Relaxed surfaces of ThGe3 (Pm-3m)

Miller indices refer to the conventional cell with roughly a = 4.3 Å. A slab's termination, or an adsorbate's site, needn't be the most stable one. Unless it was free, the lattice is the bulk crystal's, which may come from another functional.

A (111) slab (12 Ge and 4 Th atoms), relaxed in RPBE:
16
Lattice="6.2706 0 0 3.1353 5.4305 0 0 0 23.2999" pbc="T T F"
Ge 1.347 0.778 7.844
Ge 4.924 0.778 7.844
Ge 3.135 3.875 7.844
Th 6.271 3.62 8.047
Ge 6.271 1.691 10.294
Ge 4.599 4.585 10.294
Ge 7.942 4.585 10.294
Th 3.135 1.81 10.426
Th 0 0 12.874
Ge 3.135 0.12 13.006
Ge 1.671 2.655 13.006
Ge 4.599 2.655 13.006
Th 6.271 3.62 15.253
Ge 1.788 1.032 15.456
Ge 4.482 1.032 15.456
Ge 3.135 3.366 15.456

A (111) slab with H added as an adsorbate (12 Ge, 1 H and 4 Th atoms), relaxed in RPBE with the first 8 atoms held:
17
Lattice="6.2706 0 0 3.1353 5.4305 0 0 0 23.2999" pbc="T T F"
Ge 1.347 0.778 6.594
Ge 4.924 0.778 6.594
Ge 3.135 3.875 6.594
Th 6.271 3.62 6.797
Ge 6.271 1.691 9.044
Ge 4.599 4.585 9.044
Ge 7.942 4.585 9.044
Th 3.135 1.81 9.176
Ge 1.591 2.713 11.685
Ge 4.666 2.674 11.725
Th 3.164 5.424 11.656
Ge 3.156 0.251 11.83
Ge 1.839 1.122 14.139
Th 6.34 3.689 14.062
Ge 4.482 1.162 14.227
Ge 3.146 3.558 14.328
H 8.275 3.781 15.605

A (111) slab with H added as an adsorbate (12 Ge, 1 H and 4 Th atoms), relaxed in RPBE with the first 8 atoms held:
17
Lattice="6.2706 0 0 3.1353 5.4305 0 0 0 23.2999" pbc="T T F"
Ge 1.347 0.778 6.594
Ge 4.924 0.778 6.594
Ge 3.135 3.875 6.594
Th 6.271 3.62 6.797
Ge 6.271 1.691 9.044
Ge 4.599 4.585 9.044
Ge 7.942 4.585 9.044
Th 3.135 1.81 9.176
Ge 7.835 2.757 11.624
Ge 6.305 5.406 11.624
Th 0.024 0.014 11.701
Ge 4.421 2.552 11.839
Th 6.201 3.58 13.968
Ge 4.329 0.972 14.166
Ge 3.006 3.263 14.166
Ge 1.608 0.928 14.467
H 1.523 0.879 16.069

A (111) slab with H added as an adsorbate (12 Ge, 1 H and 4 Th atoms), relaxed in RPBE with the first 8 atoms held:
17
Lattice="6.2706 0 0 3.1353 5.4305 0 0 0 23.2999" pbc="T T F"
Ge 1.347 0.778 6.594
Ge 4.924 0.778 6.594
Ge 3.135 3.875 6.594
Th 6.271 3.62 6.797
Ge 6.271 1.691 9.044
Ge 4.599 4.585 9.044
Ge 7.942 4.585 9.044
Th 3.135 1.81 9.176
Ge 4.775 2.672 11.624
Ge 1.597 2.705 11.741
Th 3.182 5.407 11.656
Ge 3.173 0.273 11.809
H 3.824 4.129 13.675
Th 6.175 3.731 14.029
Ge 1.841 1.245 14.142
Ge 4.494 1.122 14.174
Ge 3.162 3.369 15.09

A (111) slab with CH3 added as an adsorbate (1 C, 12 Ge, 3 H and 4 Th atoms), relaxed in RPBE with the first 8 atoms held:
20
Lattice="6.2706 0 0 3.1353 5.4305 0 0 0 23.2999" pbc="T T F"
Ge 1.347 0.778 6.594
Ge 4.924 0.778 6.594
Ge 3.135 3.875 6.594
Th 6.271 3.62 6.797
Ge 6.271 1.691 9.044
Ge 4.599 4.585 9.044
Ge 7.942 4.585 9.044
Th 3.135 1.81 9.176
Th 0.001 0 11.634
Ge 3.136 0.138 11.804
Ge 1.687 2.646 11.806
Ge 4.584 2.646 11.805
Ge 1.797 1.038 14.18
Ge 4.476 1.038 14.181
Ge 3.136 3.357 14.181
Th 6.271 3.622 14.25
C 6.27 3.639 16.741
H 7.168 4.137 17.146
H 5.391 4.171 17.144
H 6.25 2.614 17.151

A (111) slab with CH3 added as an adsorbate (1 C, 12 Ge, 3 H and 4 Th atoms), relaxed in RPBE with the first 8 atoms held:
20
Lattice="6.2706 0 0 3.1353 5.4305 0 0 0 23.2999" pbc="T T F"
Ge 1.347 0.778 6.594
Ge 4.924 0.778 6.594
Ge 3.135 3.875 6.594
Th 6.271 3.62 6.797
Ge 6.271 1.691 9.044
Ge 4.599 4.585 9.044
Ge 7.942 4.585 9.044
Th 3.135 1.81 9.176
Ge 4.698 2.759 11.629
Ge 6.23 5.416 11.632
Th 6.238 0.019 11.708
Ge 1.835 2.561 11.814
Th 6.35 3.574 13.948
Ge 1.949 0.965 14.147
Ge 3.273 3.26 14.145
Ge 4.648 0.938 14.535
C 4.803 0.881 16.605
H 5.693 1.43 16.942
H 8.042 5.271 16.946
H 3.909 1.327 17.057
